Relaxed point defects in AuTaNb2O8 (C2/c)

Each is one defect in a periodic cell, named by the atoms that it adds and removes. Nearby atoms may have rearranged, and its site needn't be the most stable one. Unless it was free, the lattice is the bulk crystal's, which may come from another functional.

Nb in place of one O atom (Au8Nb17O63Ta8, charge +6, atomic moments summing to 0.9 μB), loosely relaxed in r2SCAN:
96
Lattice="-0.2001 5.8562 10.0765 -0.2001 -5.8562 10.0765 11.3404 2.9281 -4.5461" pbc="T T T"
O 10.337 3.724 -1.644
Ta 11.238 1.795 -0.777
O 7.328 3.431 -0.171
O 7.9 0.65 0.059
O 10.149 4.95 0.7
O 10.195 2.246 0.823
Nb 8.649 1.108 1.733
O 1.013 -0.594 2.137
O 7.888 5.352 2.446
O 7.994 2.663 2.511
O 7.848 -0.483 2.586
Au 6.106 2.024 2.666
O 1.852 2.24 2.732
O 4.413 1.089 2.996
O 10.002 6.586 3.166
O 10.029 0.736 3.383
O 10.197 3.56 3.473
Nb 8.491 4.684 4.108
Nb 8.52 -1.033 4.248
Nb 3.09 0.99 4.195
Ta 11.16 1.864 4.328
O 1.105 -2.181 4.706
O 0.996 0.596 4.663
O 7.216 -2.035 4.965
O 7.279 3.669 4.964
O 7.823 6.371 4.951
O 7.894 0.644 5.094
Au 5.369 -1.346 5.295
O 3.213 2.434 5.278
Au 5.463 4.46 5.262
O 3.468 -0.554 5.428
O 9.964 8.061 5.747
O 9.872 5.083 5.791
O 9.95 -0.788 5.931
O 10.124 2.266 5.951
Nb 2.48 4.066 6.297
Nb 2.489 -1.958 6.403
Ta -0.091 0.892 6.436
Ta 10.915 -2.263 6.536
Ta 11.108 4.035 6.674
Nb 8.375 6.744 6.702
Nb 8.571 1.037 6.79
O 1.121 2.122 7.121
O 1.129 -3.579 7.232
O 0.936 -0.687 7.204
O 7.421 -3.552 7.303
O 7.33 2.099 7.521
O 7.833 -0.636 7.6
O 7.673 5.181 7.616
Au 5.472 1.408 7.869
O 3.168 3.497 7.939
O 3.188 -2.318 8.071
O 3.63 0.623 8.16
O 9.822 6.65 8.315
O 9.978 3.69 8.372
O 10.041 0.781 8.491
Ta -0.16 4.752 8.604
Nb 2.461 1.834 8.802
Nb 2.475 -4.04 8.882
Nb 8.254 -1.153 9.331
Nb 8.365 4.84 9.34
Ta 11.018 2.33 9.352
O 0.971 3.703 9.645
O 0.898 -5.225 9.698
O 0.917 0.655 9.693
O 1.084 -2.151 9.803
O 7.743 0.543 10.092
O 7.328 3.556 10.065
Au 5.479 4.342 10.319
O 3.078 2.342 10.504
O 3.043 -3.612 10.623
Au 5.431 -1.674 10.646
O 3.616 5.089 10.614
O 9.902 2.447 10.959
O 9.797 5.216 10.952
O 3.624 -1.015 11.203
Nb 2.349 4.004 11.265
Nb 2.192 -2.032 11.437
Nb 8.346 1.203 11.783
Ta 10.975 4.13 11.901
O 0.935 2.197 12.208
O 0.881 -0.671 12.307
O 7.195 2.307 12.595
Au 5.348 1.568 12.873
O 2.979 3.652 13.031
O 3.507 0.829 13.172
O 9.925 3.602 13.475
Nb 0.005 -3.492 13.821
Nb 2.311 1.986 13.821
O 0.753 0.831 14.787
O 0.79 -1.945 14.859
O 3.431 -0.629 15.644
O 3.023 2.399 15.585
O 0.783 -0.551 17.219
Au 5.396 1.525 17.754
O 3.559 0.823 18.222

Nb in place of one O atom (Au8Nb17O63Ta8, charge -2, atomic moments summing to 0.9 μB), loosely relaxed in r2SCAN:
96
Lattice="-0.2001 5.8562 10.0765 -0.2001 -5.8562 10.0765 11.3404 2.9281 -4.5461" pbc="T T T"
O 10.182 3.547 -1.682
O 7.509 3.6 -0.126
O 8.005 0.56 -0.045
O 10.148 2.227 0.8
O 10.035 5.047 0.848
Nb 8.641 1.033 1.645
O 1.034 -0.587 2.155
O 7.409 2.163 2.343
O 7.859 -0.62 2.482
O 7.953 5.267 2.554
Au 5.535 1.528 2.683
O 3.681 0.846 3.07
O 9.928 0.663 3.298
O 10.016 3.462 3.306
O 10.06 6.585 3.352
Ta -0.072 -1.043 3.746
Nb 2.434 1.932 3.813
Nb 8.57 -1.057 4.162
Nb 8.635 4.721 4.219
Ta 11.101 1.774 4.309
Ta 11.149 7.799 4.26
O 1.117 -2.189 4.648
O 0.957 0.629 4.659
O 7.305 -2.124 4.902
O 7.38 3.636 4.934
O 7.831 0.577 5.038
O 7.905 6.422 5.014
Au 5.467 -1.427 5.328
Au 5.536 4.35 5.295
O 3.123 2.306 5.523
O 3.699 5.062 5.65
O 3.637 -0.679 5.732
O 9.91 -0.744 5.85
O 10.007 5.038 5.807
O 10.018 2.207 5.892
O 10.046 8.141 5.889
Ta -0.125 0.956 6.304
Nb 2.425 -1.869 6.369
Nb 2.463 3.959 6.408
Nb 8.503 1.039 6.744
Nb 8.552 6.891 6.709
Ta 11.084 -1.866 6.788
O 0.855 -0.763 7.122
O 1.05 -3.693 7.21
O 1.008 2.098 7.232
O 7.285 -3.73 7.389
O 7.24 2.109 7.473
O 7.864 5.223 7.508
O 7.816 -0.618 7.585
Au 5.444 7.256 7.753
O 3.132 -2.33 8.04
O 3.086 3.462 8.06
O 3.589 6.575 8.119
Au 5.444 1.498 8.181
O 9.873 0.816 8.386
O 10.105 3.647 8.413
O 9.894 6.617 8.356
O 3.667 0.785 8.826
Nb 2.398 -4.004 8.879
Nb 2.03 1.974 9.137
Nb 8.585 4.743 9.192
Nb 8.486 -1.114 9.287
O 0.715 0.478 9.423
O 0.87 -5.176 9.722
O 1.064 -2.181 9.727
O 1.069 3.812 9.744
O 7.324 3.658 9.912
O 7.745 0.549 10.13
Au 5.495 4.461 10.254
O 3.157 -3.522 10.508
O 3.238 2.546 10.688
O 3.671 5.244 10.684
Au 5.267 -1.719 10.799
Nb 3.867 0.525 10.813
O 9.977 2.272 10.909
O 9.85 5.073 10.904
Ta -0.027 1.029 11.205
Nb 2.527 -1.782 11.308
Nb 2.44 4.155 11.456
Nb 8.53 1.039 11.762
O 0.859 -0.61 12.17
O 0.869 -3.681 12.28
O 0.977 2.296 12.309
O 7.376 2.2 12.555
Au 5.476 1.609 12.846
O 3.518 0.911 12.864
O 2.944 -2.261 13.078
O 3.11 3.673 13.142
O 9.908 3.565 13.455
Ta -0.237 -0.992 13.783
Nb 2.234 1.999 13.853
O 0.886 -2.136 14.758
O 0.804 0.659 14.76
O 2.954 2.347 15.572
Ta -0.292 1.018 16.348
O 0.728 -0.641 17.263

Nb in place of one Au atom (Au7Nb17O64Ta8, charge +4), loosely relaxed in r2SCAN:
96
Lattice="-0.2001 5.8562 10.0765 -0.2001 -5.8562 10.0765 11.3404 2.9281 -4.5461" pbc="T T T"
O 10.164 3.574 -1.701
O 7.983 0.586 0.019
O 10.114 2.295 0.83
O 9.855 5.136 0.876
Nb 8.623 1.058 1.716
Ta 11.14 3.959 1.766
O 1.017 -0.628 2.161
O 7.386 2.244 2.34
O 7.92 -0.596 2.532
O 7.65 5.083 2.551
Au 5.561 1.484 2.735
O 3.7 0.827 3.095
O 9.914 6.564 3.314
O 10 0.76 3.373
O 10.05 3.577 3.386
Ta -0.076 -1.063 3.785
Nb 2.405 1.824 3.833
Nb 8.595 -1.091 4.216
Nb 8.57 4.732 4.348
Ta 11.145 7.745 4.255
O 1.093 -2.186 4.688
O 0.888 0.665 4.663
O 7.329 -2.189 4.873
O 7.864 6.412 5.031
O 7.843 0.582 5.052
O 7.368 3.616 5.052
Au 5.489 -1.442 5.232
Au 5.512 4.358 5.387
O 3.126 2.35 5.477
O 3.645 -0.702 5.585
O 3.668 5.135 5.62
O 9.914 -0.751 5.905
O 10.071 2.266 5.893
O 9.919 5.059 5.861
O 10.044 8.136 5.859
Nb 2.453 -1.825 6.32
Nb 2.429 4.02 6.305
Nb 8.556 1.104 6.681
Nb 8.522 6.937 6.756
O 1.066 -3.686 7.228
O 0.892 -0.618 7.161
O 0.987 2.155 7.185
O 7.257 2.091 7.427
O 7.388 -3.572 7.482
O 7.76 -0.612 7.578
O 7.821 5.28 7.567
Au 5.536 -4.34 7.749
Au 5.399 1.429 7.803
O 3.134 -2.301 8.017
O 3.087 3.536 7.996
O 3.575 0.676 8.213
O 10.014 3.522 8.384
O 9.879 6.639 8.36
O 9.742 0.683 8.542
Nb 2.421 -3.948 8.835
Ta -0.138 -1.051 8.816
Nb 2.382 1.886 8.825
Nb 8.561 -1.14 9.099
Nb 8.497 4.777 9.261
O 0.887 -5.204 9.663
O 1.12 -2.089 9.748
O 0.876 0.657 9.697
O 0.971 3.714 9.72
O 7.276 3.65 9.947
O 7.104 -2.111 9.999
O 7.365 0.4 10.243
Au 5.423 4.366 10.299
O 3.027 2.321 10.535
O 3.132 -3.458 10.584
O 3.577 5.086 10.668
O 4.331 -0.998 10.945
O 9.909 2.295 10.878
O 9.853 5.082 10.895
Nb 6.244 -0.895 11.155
Ta -0.181 -4.826 11.271
Nb 2.59 -1.811 11.346
Ta -0.201 1.029 11.321
Nb 2.341 3.993 11.381
Nb 8.669 1.097 11.741
O 0.91 -3.682 12.239
O 0.865 -0.69 12.183
O 0.935 2.155 12.266
O 7.276 2.013 12.419
Au 5.396 1.449 12.762
O 2.96 -2.301 13.046
O 3.546 0.778 13.112
O 3.023 3.496 13.07
O 9.897 3.552 13.417
Ta -0.24 -1.047 13.746
Nb 2.294 1.852 13.899
O 0.853 -2.171 14.746
O 0.769 0.597 14.735
O 2.961 2.349 15.575
Ta -0.297 1.058 16.367
O 0.674 -0.67 17.233
O 3.477 0.843 18.219

Nb in place of one Au atom (Au7Nb17O64Ta8, charge +3, atomic moments summing to 0.9 μB), loosely relaxed in r2SCAN:
96
Lattice="-0.2001 5.8562 10.0765 -0.2001 -5.8562 10.0765 11.3404 2.9281 -4.5461" pbc="T T T"
O 10.179 3.566 -1.692
Ta 11.258 1.866 -0.767
O 7.983 0.585 0.014
O 10.126 2.283 0.837
O 9.905 5.123 0.879
Nb 8.632 1.057 1.709
Ta 11.153 3.955 1.766
O 1.021 -0.636 2.158
O 7.406 2.23 2.357
O 7.924 -0.6 2.528
O 7.703 5.149 2.52
Au 5.574 1.483 2.746
O 3.713 0.819 3.109
O 9.932 6.563 3.324
O 10.003 0.75 3.372
O 10.063 3.564 3.381
Nb 2.415 1.821 3.84
Nb 8.601 -1.081 4.214
Nb 8.546 4.751 4.278
Ta 11.143 7.74 4.26
O 1.091 -2.187 4.682
O 0.908 0.652 4.668
O 7.333 -2.171 4.881
O 7.855 0.592 5.044
O 7.347 3.647 5.009
O 7.856 6.429 5.034
Au 5.491 -1.443 5.247
Au 5.495 4.381 5.35
O 3.13 2.342 5.492
O 3.644 -0.714 5.597
O 9.915 5.061 5.842
O 9.926 -0.752 5.896
O 10.075 2.263 5.898
O 10.044 8.132 5.866
Nb 2.446 -1.839 6.326
Nb 2.424 4.01 6.313
Nb 8.558 1.091 6.692
Nb 8.52 6.927 6.747
O 1.061 -3.693 7.223
O 0.904 -0.635 7.17
O 1.001 2.15 7.194
O 7.267 2.098 7.434
O 7.368 -3.596 7.466
O 7.779 -0.613 7.555
O 7.821 5.267 7.565
Au 5.415 1.429 7.826
O 3.131 -2.319 8.015
O 3.092 3.531 8.002
O 3.586 0.68 8.217
O 10.013 3.532 8.385
O 9.882 6.625 8.363
O 9.766 0.701 8.518
Nb 2.414 -3.967 8.847
Ta -0.143 -1.054 8.817
Nb 2.382 1.878 8.832
Nb 8.548 -1.129 9.119
Nb 8.5 4.777 9.257
O 0.881 -5.21 9.675
O 1.107 -2.104 9.743
O 0.879 0.654 9.696
O 0.975 3.706 9.72
O 7.1 -2.047 9.955
O 7.276 3.653 9.952
O 7.476 0.409 10.233
Au 5.423 4.368 10.304
O 3.032 2.322 10.539
O 3.128 -3.492 10.575
O 3.576 5.084 10.671
O 9.925 2.29 10.879
O 9.853 5.077 10.897
O 4.191 -0.977 10.951
Nb 6.13 -0.811 11.137
Ta -0.195 -4.827 11.29
Ta -0.221 1.038 11.307
Nb 2.545 -1.848 11.367
Nb 2.336 3.992 11.381
Nb 8.657 1.1 11.739
O 0.924 -3.689 12.237
O 0.866 -0.682 12.19
O 0.932 2.156 12.254
O 7.281 2.039 12.438
Au 5.396 1.483 12.778
O 2.963 -2.316 13.074
O 3.552 0.797 13.127
O 3.017 3.501 13.069
O 9.898 3.549 13.423
Ta -0.235 -1.046 13.752
Nb 2.279 1.856 13.898
O 0.771 0.604 14.736
O 0.857 -2.175 14.751
O 2.956 2.34 15.572
O 3.447 -0.719 15.692
Ta -0.301 1.048 16.368
O 0.68 -0.674 17.239
Au 5.319 1.489 17.821
O 3.461 0.816 18.216

Au in place of one O atom (Au9Nb16O63Ta8, charge +1), loosely relaxed in r2SCAN:
96
Lattice="-0.2001 5.8562 10.0765 -0.2001 -5.8562 10.0765 11.3404 2.9281 -4.5461" pbc="T T T"
O 7.514 2.159 -2.634
O 10.212 3.55 -1.663
Ta 11.253 1.883 -0.774
O 7.447 3.593 -0.132
O 7.984 0.579 0.005
O 10.005 5.063 0.822
O 10.171 2.259 0.856
Nb 8.651 1.046 1.697
Ta 11.17 3.945 1.754
O 1.049 -0.638 2.164
O 7.463 2.227 2.371
O 7.909 -0.591 2.534
O 7.925 5.265 2.536
Au 5.585 1.602 2.683
O 3.737 0.924 3.083
O 10.003 6.615 3.347
O 10.005 0.756 3.356
O 10.099 3.563 3.38
Nb 2.417 1.866 3.866
Nb 8.585 -1.072 4.223
Nb 8.588 4.782 4.222
Ta 11.158 1.885 4.294
Ta 11.157 7.74 4.276
O 1.121 -2.156 4.688
O 0.979 0.634 4.686
O 7.362 -2.192 4.931
O 7.361 3.669 4.933
O 7.88 0.591 5.048
O 7.874 6.453 5.043
Au 5.516 -1.467 5.271
Au 5.527 4.399 5.311
O 3.169 2.382 5.5
O 3.675 -0.721 5.599
O 3.693 5.147 5.672
O 9.944 -0.761 5.867
O 10.069 2.277 5.902
O 9.944 5.089 5.872
O 10.073 8.128 5.899
Nb 2.432 4.048 6.328
Nb 2.445 -1.791 6.37
Nb 8.551 6.914 6.732
Ta 11.108 -1.882 6.797
Nb 8.537 1.048 6.752
O 1.027 -3.687 7.232
O 0.922 -0.626 7.203
O 1.005 2.193 7.172
O 7.31 2.178 7.439
O 7.812 -0.61 7.566
O 7.83 5.25 7.56
Au 5.431 1.505 7.661
Au 5.462 -4.387 7.794
O 3.546 0.835 7.929
O 3.088 3.554 8.024
O 3.102 -2.291 8.061
O 9.899 0.78 8.378
O 10.041 3.581 8.408
O 9.908 6.596 8.385
Nb 2.347 -3.97 8.849
Nb 2.328 1.884 8.757
Nb 8.501 4.773 9.247
Nb 8.436 -1.128 9.27
O 0.889 -5.199 9.723
O 0.865 0.67 9.676
O 1.011 3.672 9.72
O 1.06 -2.115 9.759
O 7.278 3.653 9.952
O 7.72 0.537 10.091
Au 5.432 4.358 10.306
O 3.086 2.291 10.506
O 3.078 -3.504 10.577
Au 5.252 -1.83 10.707
O 3.58 5.032 10.687
Au 3.925 0.323 10.835
O 9.976 2.262 10.913
O 9.839 5.079 10.91
Ta -0.207 1.043 11.326
Nb 2.476 -1.854 11.372
Nb 2.306 3.99 11.413
Nb 8.468 1.05 11.741
Ta 10.997 3.951 11.839
O 0.885 -0.633 12.208
O 0.988 2.171 12.231
O 0.94 -3.676 12.252
O 7.275 2.185 12.483
Au 5.454 1.539 13.011
O 2.966 -2.261 13.063
O 3.032 3.52 13.069
O 3.604 0.841 13.43
O 9.904 3.567 13.46
Ta -0.254 -1.028 13.807
Nb 2.259 1.91 13.997
O 0.915 -2.17 14.738
O 0.791 0.649 14.769
O 2.951 2.377 15.668
O 0.725 -0.636 17.273
O 3.403 0.798 18.248

Au in place of one O atom (Au9Nb16O63Ta8, charge +3), loosely relaxed in r2SCAN:
96
Lattice="-0.2001 5.8562 10.0765 -0.2001 -5.8562 10.0765 11.3404 2.9281 -4.5461" pbc="T T T"
O 7.512 2.146 -2.609
Au 5.688 1.523 -2.087
O 10.224 3.554 -1.638
Ta 11.256 1.859 -0.764
O 7.467 3.578 -0.091
O 7.997 0.612 0.065
O 10.013 5.066 0.843
O 10.212 2.246 0.879
Nb 8.712 1.033 1.754
Ta 11.2 3.955 1.766
O 1.057 -0.635 2.177
O 7.515 2.184 2.47
O 7.922 5.197 2.54
O 7.964 -0.608 2.574
Au 5.631 1.546 2.749
O 3.749 0.951 3.083
O 10.075 0.755 3.427
O 10.145 3.566 3.417
O 9.946 6.662 3.357
Nb 2.401 1.868 3.839
Nb 8.556 4.755 4.25
Ta 11.125 7.781 4.245
Nb 8.602 -1.068 4.28
O 1.128 -2.255 4.622
O 1.009 0.619 4.698
O 7.391 -2.237 4.925
O 7.302 3.682 4.971
O 7.843 6.433 5.047
O 7.866 0.592 5.079
Au 5.542 -1.496 5.242
Au 5.465 4.46 5.274
O 3.159 2.419 5.475
O 3.689 -0.777 5.559
O 9.95 -0.719 5.923
O 10.069 2.304 5.913
O 9.904 5.13 5.878
O 10.078 8.162 5.895
Nb 2.444 -1.856 6.279
Nb 2.444 4.085 6.277
Nb 8.55 6.922 6.72
Nb 8.564 1.062 6.756
Ta 11.054 4 6.808
O 0.962 -0.633 7.199
O 1.014 2.209 7.201
O 1.099 -3.659 7.27
O 7.291 2.107 7.495
O 7.822 -0.625 7.59
O 7.805 5.285 7.597
Au 5.442 1.475 7.89
O 3.137 -2.26 7.957
O 3.115 3.585 7.975
O 3.589 0.748 8.286
O 9.865 0.739 8.43
O 9.971 3.576 8.433
O 9.893 6.618 8.38
Ta -0.121 -0.993 8.85
Nb 2.316 2.002 8.834
Nb 2.309 -3.76 9.015
Nb 8.474 -1.134 9.259
Nb 8.463 4.801 9.288
Ta 10.966 1.909 9.365
O 0.923 -5.101 9.747
O 1.025 3.753 9.705
O 0.9 0.728 9.767
O 1.188 -1.964 9.858
O 7.248 3.675 10.002
Au 4.62 -0.156 10.15
O 7.698 0.498 10.097
Au 5.354 -2.692 10.327
Au 5.421 4.432 10.368
O 3.038 2.398 10.517
O 3.36 -2.925 10.559
O 3.582 5.159 10.755
O 9.853 5.094 10.941
O 9.899 2.281 10.966
Ta -0.218 -4.797 11.368
Nb 2.322 4.049 11.389
Nb 2.519 -1.321 11.587
Nb 8.358 1.017 11.777
O 0.968 -3.684 12.265
O 0.778 -0.61 12.265
O 0.899 2.204 12.262
O 6.918 1.924 12.412
Au 5.075 1.139 12.523
O 3.151 0.454 12.692
O 3.061 3.398 13.038
O 2.996 -2.201 13.057
O 9.944 3.606 13.483
Nb 2.256 1.823 13.839
O 0.899 -2.146 14.728
O 0.758 0.661 14.757
O 2.971 2.271 15.483
O 3.426 -0.596 15.639
Ta -0.29 1.072 16.41
O 0.717 -0.626 17.246
O 3.428 1.004 18.554

Au in place of one O atom (Au9Nb16O63Ta8, charge -1), loosely relaxed in r2SCAN:
96
Lattice="-0.2001 5.8562 10.0765 -0.2001 -5.8562 10.0765 11.3404 2.9281 -4.5461" pbc="T T T"
O 7.46 2.112 -2.65
O 10.228 3.585 -1.664
O 7.517 3.612 -0.115
O 7.991 0.62 0.017
O 10.023 5.079 0.85
O 10.194 2.27 0.85
Nb 8.686 1.071 1.707
Ta 11.208 3.954 1.759
O 1.034 -0.615 2.145
O 7.55 2.274 2.425
O 7.908 -0.559 2.544
O 7.927 5.266 2.543
Au 5.635 1.652 2.706
O 3.802 0.921 3.148
O 10.011 0.756 3.365
O 10.097 3.562 3.366
O 9.991 6.62 3.36
Ta -0.068 -1.028 3.755
Nb 2.466 1.898 3.869
Nb 8.603 -1.051 4.224
Nb 8.607 4.766 4.217
Ta 11.151 7.753 4.293
O 1.099 -2.16 4.683
O 0.987 0.647 4.679
O 7.38 -2.183 4.921
O 7.368 3.671 4.939
O 7.865 6.442 5.036
O 7.875 0.601 5.065
Au 5.523 -1.483 5.237
Au 5.522 4.371 5.304
O 3.157 2.359 5.536
O 3.672 -0.779 5.563
O 3.681 5.077 5.672
O 9.951 -0.751 5.87
O 10.055 2.26 5.908
O 9.912 5.088 5.894
O 10.036 8.153 5.899
Nb 2.436 -1.83 6.355
Nb 2.42 4.011 6.403
Nb 8.543 6.915 6.718
Nb 8.537 1.052 6.771
O 1.024 -3.679 7.193
O 0.935 -0.635 7.206
O 1.033 2.167 7.218
O 7.323 2.199 7.463
O 7.815 -0.607 7.573
Au 5.438 1.52 7.63
O 7.807 5.26 7.574
O 3.558 0.838 7.808
Au 5.415 7.244 7.781
O 3.139 -2.344 8.015
O 3.113 3.514 8.051
O 3.562 6.52 8.111
O 9.888 0.788 8.396
O 9.997 3.598 8.423
O 9.891 6.625 8.385
Nb 2.372 -4.026 8.805
Nb 2.392 1.775 8.843
Ta -0.162 -1.042 8.858
Nb 8.472 -1.097 9.284
Nb 8.484 4.799 9.258
O 0.852 -5.199 9.7
O 1.08 -2.122 9.723
O 0.786 0.685 9.665
O 0.995 3.723 9.755
O 7.231 3.724 9.986
O 7.725 0.557 10.105
Au 5.423 4.526 10.384
O 3.091 -3.614 10.494
O 3.174 2.521 10.47
Au 3.807 0.159 10.616
O 3.593 5.272 10.786
Au 5.266 -2.021 10.912
O 9.953 2.281 10.93
O 9.828 5.096 10.913
Ta -0.21 -4.798 11.344
Nb 2.516 -1.971 11.381
Ta -0.221 1.031 11.353
Nb 2.393 4.048 11.362
Nb 8.461 1.063 11.759
Ta 10.99 3.953 11.822
O 0.985 -3.654 12.215
O 0.831 -0.618 12.231
O 0.97 2.173 12.221
O 7.223 2.17 12.468
Au 5.39 1.451 12.885
O 3.017 3.537 13.083
O 2.951 -2.229 13.157
O 3.54 0.771 13.32
O 9.886 3.584 13.451
Ta -0.233 -1.023 13.822
Nb 2.273 1.913 13.925
O 0.871 -2.179 14.788
O 0.769 0.661 14.756
O 2.943 2.344 15.623
O 0.714 -0.628 17.286

Au in place of one O atom (Au9Nb16O63Ta8, charge -3), loosely relaxed in r2SCAN:
96
Lattice="-0.2001 5.8562 10.0765 -0.2001 -5.8562 10.0765 11.3404 2.9281 -4.5461" pbc="T T T"
O 10.226 3.587 -1.655
Ta 11.26 1.909 -0.789
O 7.564 3.591 -0.078
O 8.007 0.628 0.027
O 10.193 2.257 0.858
O 10.036 5.079 0.857
Nb 8.691 1.064 1.734
O 1.032 -0.622 2.142
O 7.912 -0.573 2.543
O 7.543 2.26 2.463
O 7.932 5.259 2.545
Au 5.628 1.629 2.742
O 3.789 0.893 3.152
O 10.006 0.765 3.387
O 10.089 3.561 3.364
O 9.993 6.629 3.364
Nb 2.465 1.904 3.857
Nb 8.608 -1.045 4.234
Nb 8.607 4.753 4.232
Ta 11.147 7.769 4.299
O 1.088 -2.164 4.666
O 0.987 0.65 4.66
O 7.366 -2.175 4.91
O 7.368 3.646 4.949
O 7.86 6.443 5.026
O 7.848 0.604 5.07
Au 5.507 -1.477 5.222
Au 5.521 4.368 5.285
O 3.656 -0.776 5.547
O 3.153 2.369 5.537
O 3.684 5.093 5.642
O 9.936 -0.756 5.884
O 10.048 2.23 5.942
O 9.909 5.059 5.886
O 10.031 8.135 5.912
Nb 2.426 -1.847 6.337
Ta -0.121 1.012 6.304
Nb 2.423 4.017 6.38
Nb 8.527 6.895 6.722
Nb 8.509 1.038 6.781
O 1.026 -3.681 7.189
O 0.93 -0.652 7.187
O 1.025 2.171 7.213
O 7.258 -3.727 7.418
O 7.322 2.213 7.499
O 7.802 -0.615 7.583
O 7.799 5.261 7.573
Au 5.437 1.528 7.65
O 3.555 0.857 7.771
Au 5.414 7.26 7.77
O 3.133 -2.322 8.017
O 3.118 3.56 8.041
O 3.565 6.531 8.1
O 9.875 0.792 8.402
O 9.887 6.627 8.379
O 10.011 3.616 8.457
Nb 2.38 -4.005 8.807
Nb 2.402 1.808 8.83
Ta -0.151 -1.018 8.878
Nb 8.488 -1.1 9.299
Nb 8.488 4.804 9.271
O 0.788 0.716 9.614
O 0.845 -5.182 9.676
O 1.093 -2.103 9.733
O 1 3.739 9.754
O 7.232 3.731 10.017
O 7.732 0.565 10.108
Au 5.429 4.547 10.407
O 3.098 -3.599 10.501
Au 3.834 0.113 10.498
O 3.184 2.549 10.465
O 3.594 5.295 10.788
O 9.947 2.274 10.941
O 9.835 5.093 10.925
Au 5.312 -2.025 10.989
Ta -0.208 -4.809 11.338
Ta -0.213 0.994 11.337
Nb 2.54 -1.955 11.39
Nb 2.399 4.053 11.358
Nb 8.456 1.052 11.774
Ta 11.001 3.942 11.821
O 0.973 -3.665 12.227
O 0.844 -0.646 12.226
O 0.981 2.145 12.22
O 7.208 2.165 12.47
Au 5.369 1.427 12.849
O 3.024 3.555 13.087
O 2.967 -2.233 13.171
O 3.517 0.739 13.275
O 9.883 3.586 13.458
Ta -0.25 -1.007 13.813
Nb 2.277 1.911 13.887
O 0.865 -2.167 14.776
O 0.777 0.662 14.755
O 2.934 2.334 15.606
O 0.708 -0.638 17.278

Au in place of one O atom (Au9Nb16O63Ta8, charge +2, atomic moments summing to 0.9 μB), loosely relaxed in r2SCAN:
96
Lattice="-0.2001 5.8562 10.0765 -0.2001 -5.8562 10.0765 11.3404 2.9281 -4.5461" pbc="T T T"
O 7.503 2.145 -2.643
Au 5.665 1.501 -2.18
O 10.223 3.552 -1.641
Ta 11.261 1.87 -0.773
O 7.494 3.537 -0.116
O 7.991 0.615 0.062
O 10.013 5.065 0.839
O 10.21 2.253 0.874
Nb 8.715 1.044 1.747
Ta 11.208 3.958 1.758
O 1.053 -0.638 2.167
O 7.516 2.184 2.478
O 7.926 5.203 2.544
O 7.961 -0.598 2.572
Au 5.63 1.538 2.765
O 3.75 0.922 3.089
O 10.068 0.761 3.425
O 10.145 3.57 3.412
O 9.946 6.665 3.357
Nb 2.424 1.885 3.829
Nb 8.57 4.752 4.246
Ta 11.125 7.788 4.244
Nb 8.605 -1.055 4.275
O 1.125 -2.228 4.635
O 1.011 0.635 4.692
O 7.394 -2.225 4.918
O 7.319 3.681 4.979
O 7.85 6.432 5.044
O 7.865 0.598 5.084
Au 5.543 -1.493 5.235
Au 5.486 4.465 5.291
O 3.164 2.428 5.477
O 3.692 -0.776 5.557
O 9.952 -0.711 5.922
O 10.064 2.304 5.912
O 9.908 5.127 5.879
O 10.07 8.167 5.894
Nb 2.446 -1.85 6.288
Nb 2.449 4.091 6.288
Nb 8.553 6.92 6.716
Nb 8.559 1.058 6.77
Ta 11.069 4 6.811
O 0.955 -0.628 7.198
O 1.004 2.226 7.19
O 1.085 -3.648 7.262
O 7.27 2.07 7.529
O 7.83 -0.632 7.589
O 7.806 5.28 7.597
Au 5.412 1.429 7.902
O 3.136 -2.262 7.968
O 3.108 3.601 7.984
O 3.522 0.778 8.151
O 9.868 0.756 8.431
O 9.974 3.588 8.431
O 9.89 6.619 8.386
Nb 2.315 1.987 8.817
Ta -0.123 -0.991 8.854
Nb 2.335 -3.79 8.997
Nb 8.471 -1.139 9.271
Nb 8.466 4.806 9.288
Ta 10.987 1.921 9.353
O 0.917 -5.103 9.745
O 1.011 3.762 9.708
O 0.89 0.728 9.755
O 1.186 -1.959 9.853
O 7.252 3.677 10.007
O 7.674 0.486 10.11
Au 5.357 -2.751 10.31
Au 4.628 -0.173 10.278
Au 5.42 4.434 10.357
O 3.039 2.388 10.508
O 3.323 -3.025 10.562
O 3.579 5.162 10.731
O 9.848 5.106 10.941
O 9.899 2.287 10.956
Ta -0.218 -4.797 11.365
Nb 2.331 4.04 11.376
Nb 2.536 -1.356 11.539
Nb 8.356 1.031 11.779
O 0.956 -3.695 12.282
O 0.79 -0.593 12.254
O 0.905 2.215 12.258
O 6.947 1.944 12.454
Au 5.085 1.167 12.659
O 3.147 0.463 12.815
O 3.012 -2.215 13.041
O 3.058 3.434 13.033
O 9.936 3.613 13.481
Nb 2.266 1.841 13.847
O 0.904 -2.129 14.732
O 0.755 0.674 14.76
O 2.974 2.287 15.506
O 3.449 -0.598 15.674
Ta -0.293 1.079 16.406
O 0.713 -0.615 17.247
O 3.404 0.951 18.467
